Relaxed point defects in Zr5NbC6 (C2/m)

Each is one defect in a periodic cell, named by the atoms that it adds and removes. Nearby atoms may have rearranged, and its site needn't be the most stable one. Unless it was free, the lattice is the bulk crystal's, which may come from another functional.

Se in place of one C atom (C29Nb5SeZr25), relaxed in r2SCAN:
60
Lattice="-7.625 0 5.3895 6.6686 4.9514 5.3928 13.3372 19.8057 10.7856" pbc="T T T"
C 0.98 1.625 1.363
Zr -1.041 1.776 2.599
Zr 1.907 3.299 2.694
C -2.874 1.63 4.024
C -0.022 3.349 4.016
C 2.895 4.951 4.022
Zr -4.78 1.679 5.365
Zr -1.913 3.305 5.394
Zr 0.947 4.951 5.394
Zr 3.817 6.591 5.372
C 4.763 8.306 6.742
C -3.792 3.349 6.765
C -0.992 4.951 6.768
C 4.725 4.951 6.753
C 1.93 6.548 6.785
C 7.579 9.903 6.757
Nb -2.869 4.951 8.074
Zr -0.015 6.584 8.109
Zr 2.845 8.269 8.106
Nb 5.719 9.903 8.091
Zr 8.576 11.555 8.087
C -1.929 6.572 9.409
C 0.932 8.282 9.419
C 3.84 9.903 9.419
C 6.646 11.505 9.408
C 9.514 13.229 9.397
Zr -0.951 8.265 10.768
Zr 1.902 9.903 10.791
Zr 4.756 11.55 10.787
Zr 10.467 14.854 10.765
Zr 13.343 19.806 10.792
Zr 7.682 13.071 10.911
C 11.431 16.451 12.135
C 14.317 18.181 12.149
C 2.876 11.505 12.158
C 5.735 13.229 12.164
C 8.539 14.854 12.157
Nb 15.435 19.806 13.346
Zr 12.297 18.03 13.385
Zr 3.829 13.179 13.493
Nb 6.657 14.854 13.489
Zr 9.513 16.488 13.498
Nb 9.519 19.806 13.491
C 4.802 14.854 14.807
C 7.6 16.475 14.811
C 10.463 18.176 14.81
C 7.653 19.806 14.806
Se 13.379 19.806 14.811
C 16.183 21.431 14.79
Zr 5.718 16.492 16.16
Zr 8.557 18.126 16.151
Zr 17.154 23.117 16.157
Zr 11.296 19.806 16.262
Zr 14.35 21.589 16.304
C 9.492 19.806 17.54
C 12.403 21.431 17.557
C 15.267 23.16 17.571
Zr 10.498 21.481 18.886
Zr 13.322 23.125 18.894
C 11.408 23.137 20.195
